Relaxed structures from a DFT study of B on Si's site next to N on Si's site in Si (Fd-3m)

They can include metastable forms, forms that only their symmetry keeps from distorting, and reference structures, such as a clean host or a free molecule. Many lattices were held, and may come from another functional. Learned potentials proposed many of the starting structures, and made any amorphous part.

A supercell with the defect (1 B, 1 N and 214 Si atoms), relaxed in r2SCAN:
216
Lattice="16.3327 0 0 0 0 16.3327 0 -16.3327 0" pbc="T T T"
Si 0.678 -15.655 0.682
Si 6.106 -15.664 0.676
Si 11.561 -15.653 0.698
Si 3.396 -12.944 0.677
Si 8.842 -12.933 0.685
Si 14.292 -12.922 0.698
Si 0.683 -10.208 0.681
Si 6.124 -10.213 0.676
Si 11.572 -10.203 0.685
Si 3.405 -7.492 0.66
Si 8.851 -7.485 0.676
Si 14.302 -7.466 0.676
Si 0.682 -4.761 0.672
Si 6.131 -4.766 0.66
Si 11.582 -4.756 0.677
Si 3.4 -2.044 0.672
Si 8.846 -2.044 0.682
Si 14.294 -2.04 0.682
Si 4.751 -14.303 2.049
Si 7.483 -11.572 2.045
Si 4.763 -8.854 2.034
Si 10.211 -8.843 2.044
Si 15.656 -8.842 2.046
Si 2.046 -6.134 2.023
Si 7.494 -6.123 2.034
Si 12.942 -6.111 2.05
Si 4.774 -3.406 2.023
Si 15.659 -3.401 2.041
Si 2.041 -0.687 2.041
Si 7.481 -0.684 2.046
Si 10.201 -14.291 2.057
Si 15.654 -14.296 2.05
Si 2.034 -11.599 2.055
Si 12.93 -11.561 2.058
Si 10.238 -3.394 2.056
Si 12.936 -0.682 2.05
Si 3.392 -15.668 3.42
Si 8.852 -15.664 3.422
Si 14.294 -15.655 3.411
Si 0.684 -12.979 3.449
Si 6.124 -12.943 3.404
Si 11.571 -12.933 3.417
Si 3.405 -10.229 3.397
Si 8.851 -10.213 3.403
Si 14.302 -10.213 3.422
Si 0.692 -7.482 3.407
Si 6.136 -7.497 3.392
Si 11.582 -7.485 3.404
Si 3.423 -4.784 3.373
Si 8.868 -4.766 3.397
Si 14.307 -4.753 3.421
Si 0.689 -2.051 3.409
Si 6.12 -2.053 3.408
Si 11.618 -2.045 3.449
Si 4.778 -6.138 4.749
Si 2.07 -3.431 4.735
Si 2.026 -14.375 4.844
Si 7.479 -14.303 4.776
Si 12.937 -14.297 4.777
Si 4.758 -11.594 4.769
Si 10.209 -11.57 4.773
Si 15.654 -11.597 4.789
Si 2.046 -8.865 4.754
Si 7.494 -8.854 4.765
Si 12.942 -8.838 4.777
Si 10.233 -6.119 4.769
Si 15.668 -6.111 4.777
Si 7.505 -3.407 4.754
Si 13.015 -3.386 4.845
Si 4.751 -0.696 4.777
Si 10.237 -0.682 4.789
Si 15.657 -0.685 4.77
Si 6.107 -15.668 6.135
Si 3.391 -12.96 6.137
Si 8.851 -12.944 6.132
Si 0.682 -10.217 6.128
Si 6.131 -10.229 6.122
Si 11.582 -10.212 6.132
Si 3.423 -7.516 6.105
Si 8.867 -7.492 6.123
Si 14.307 -7.468 6.135
Si 0.723 -4.758 6.131
Si 6.154 -4.784 6.105
Si 11.598 -4.752 6.137
Si 3.395 -2.084 6.132
Si 8.855 -2.044 6.128
Si 0.666 -15.788 6.249
Si 11.614 -15.666 6.164
Si 14.305 -12.975 6.163
Si 14.426 -2.028 6.249
Si 4.683 -14.375 7.502
Si 10.22 -14.301 7.493
Si 2.038 -11.581 7.489
Si 7.472 -11.599 7.493
Si 12.941 -11.58 7.493
Si 4.774 -8.866 7.481
Si 10.239 -8.832 7.493
Si 15.659 -8.846 7.487
Si 2.071 -6.153 7.457
Si 7.505 -6.134 7.481
Si 13.015 -6.043 7.501
Si 4.792 -3.431 7.457
Si 10.221 -3.399 7.489
Si 7.486 -0.687 7.487
Si 15.646 -14.354 7.56
Si 15.999 -3.257 7.63
Si 1.897 -1.025 7.63
Si 12.994 -0.674 7.561
N 0.992 -2.354 8.534
Si 8.845 -15.655 8.849
Si 6.078 -12.979 8.844
Si 3.4 -10.217 8.845
Si 8.846 -10.208 8.844
Si 14.294 -10.207 8.849
Si 0.689 -7.479 8.838
Si 6.12 -7.482 8.836
Si 11.617 -7.44 8.843
Si 3.396 -4.757 8.805
Si 8.855 -4.761 8.845
Si 6.118 -2.051 8.838
Si 3.279 -15.788 8.861
Si 0.675 -12.941 8.852
Si 11.571 -12.932 8.853
Si 14.425 -4.64 8.859
Si 11.579 -2.037 8.853
Si 14.362 -15.724 9.022
Si 1.896 -3.256 9.86
Si 1.967 -14.355 10.215
Si 7.477 -14.296 10.206
Si 12.92 -14.28 10.248
Si 4.738 -11.597 10.206
Si 10.206 -11.567 10.214
Si 15.649 -11.57 10.211
Si 2.04 -8.846 10.201
Si 7.482 -8.842 10.205
Si 12.936 -8.838 10.206
Si 4.751 -6.111 10.192
Si 10.237 -6.099 10.206
Si 15.657 -6.117 10.204
Si 7.486 -3.401 10.201
Si 12.994 -3.328 10.214
Si 4.758 -0.685 10.203
Si 10.21 -0.677 10.21
B 15.307 -0.335 10.553
Si 0.669 -4.64 11.435
Si 3.278 -2.028 11.433
Si 0.506 -15.724 11.498
Si 14.362 -1.867 11.498
Si 6.117 -15.656 11.566
Si 11.543 -15.633 11.588
Si 3.364 -12.975 11.555
Si 8.829 -12.922 11.568
Si 14.272 -12.904 11.588
Si 0.679 -10.207 11.566
Si 6.105 -10.213 11.558
Si 11.56 -10.19 11.569
Si 3.392 -7.468 11.553
Si 8.851 -7.466 11.558
Si 14.295 -7.478 11.566
Si 6.107 -4.753 11.553
Si 11.614 -4.725 11.555
Si 8.845 -2.04 11.566
Si 2.026 -6.043 12.845
Si 4.682 -3.386 12.845
Si 4.751 -14.298 12.923
Si 10.182 -14.277 12.943
Si 15.613 -14.28 12.94
Si 2.035 -11.58 12.919
Si 7.47 -11.561 12.93
Si 12.916 -11.542 12.944
Si 4.75 -8.838 12.918
Si 10.201 -8.83 12.93
Si 15.654 -8.838 12.924
Si 7.478 -6.111 12.919
Si 12.937 -6.111 12.923
Si 10.22 -3.395 12.919
Si 15.646 -3.328 12.866
Si 1.967 -0.674 12.866
Si 7.477 -0.682 12.925
Si 12.919 -0.641 12.941
Si 3.363 -15.667 14.246
Si 0.684 -7.44 14.243
Si 14.305 -4.725 14.246
Si 6.078 -2.045 14.243
Si 8.83 -15.653 14.299
Si 14.272 -15.633 14.317
Si 0.674 -12.932 14.289
Si 6.11 -12.933 14.289
Si 11.56 -12.922 14.3
Si 3.395 -10.212 14.278
Si 8.842 -10.203 14.289
Si 14.291 -10.19 14.3
Si 6.124 -7.485 14.278
Si 11.572 -7.472 14.289
Si 3.391 -4.752 14.262
Si 8.85 -4.756 14.278
Si 0.675 -2.037 14.281
Si 11.571 -2.036 14.289
Si 2.035 -14.301 15.64
Si 2.035 -8.832 15.621
Si 7.483 -8.843 15.649
Si 4.758 -6.119 15.627
Si 15.654 -6.099 15.623
Si 2.038 -3.398 15.639
Si 7.471 -3.394 15.622
Si 12.941 -3.395 15.64
Si 4.738 -0.682 15.623
Si 15.65 -0.677 15.65
Si 7.471 -14.291 15.659
Si 12.917 -14.277 15.678
Si 4.754 -11.57 15.651
Si 10.201 -11.562 15.659
Si 15.646 -11.567 15.654
Si 12.93 -8.83 15.66
Si 10.209 -6.114 15.651
Si 10.206 -0.674 15.654
